Relaxed point defects in PbCu2S2 (Pnma)

Each is one defect in a periodic cell, named by the atoms that it adds and removes. Nearby atoms may have rearranged, and its site needn't be the most stable one. Unless it was free, the lattice is the bulk crystal's, which may come from another functional.

One S vacancy (Cu24Pb12S23), relaxed in r2SCAN+rVV10:
59
Lattice="9.2078 -3.8878 0 9.2078 0 -9.9746 18.4155 7.7755 -9.9746" pbc="T T T"
Cu 32.969 4.89 -19.104
Cu 27.115 6.754 -19.057
Pb 29.883 4.871 -18.171
Pb 25.322 4.842 -16.779
S 27.779 2.923 -16.739
Cu 31.71 2.948 -15.808
Cu 28.339 4.839 -15.485
Cu 28.329 1.024 -15.423
S 21.465 4.774 -15.415
S 24.372 2.898 -14.678
S 24.648 6.824 -14.668
Cu 26.773 2.913 -14.537
Cu 23.041 0.983 -14.099
Cu 23.446 4.949 -14.008
S 27.347 4.849 -13.304
S 18.1 4.876 -13.283
Pb 20.706 6.86 -13.187
Pb 20.973 3.059 -13.141
Pb 16.081 3.01 -11.886
Pb 25.295 2.917 -11.835
S 22.931 0.963 -11.708
S 22.916 4.903 -11.7
Cu 18.961 1 -11.408
Cu 19.155 4.874 -11.277
Cu 22.339 2.932 -10.46
S 19.867 -0.908 -10.415
Cu 22.23 -0.913 -10.405
S 19.923 2.898 -10.399
S 19.952 6.807 -10.378
S 16.863 1.013 -9.795
S 16.828 -2.903 -9.662
S 16.769 4.837 -9.69
Cu 14.506 1.017 -9.597
Cu 14.464 4.866 -9.252
Cu 17.875 -0.922 -8.98
Cu 17.909 2.948 -8.996
S 13.932 -0.856 -8.217
Pb 20.607 0.982 -8.209
S 13.893 2.847 -8.22
S 23.061 2.925 -8.186
Pb 11.287 0.977 -7.875
Pb 16.076 0.977 -6.975
S 9.386 -0.997 -6.832
S 18.601 -0.91 -6.791
Pb 16.362 -2.888 -6.734
Cu 13.11 -0.411 -6.048
Cu 13.11 2.368 -6.043
S 12.271 -2.771 -5.43
Cu 11.303 0.982 -4.972
S 15.21 -0.891 -4.737
Cu 8.404 2.97 -4.602
Cu 8.641 -0.937 -4.527
Cu 5.128 0.96 -4.046
S 9.363 1.065 -3.683
Pb 11.722 -1.063 -3.12
Pb 6.921 -1.044 -1.827
S 4.394 0.954 -1.812
Cu 9.886 -2.914 -1.251
Cu 3.914 -0.996 -0.453
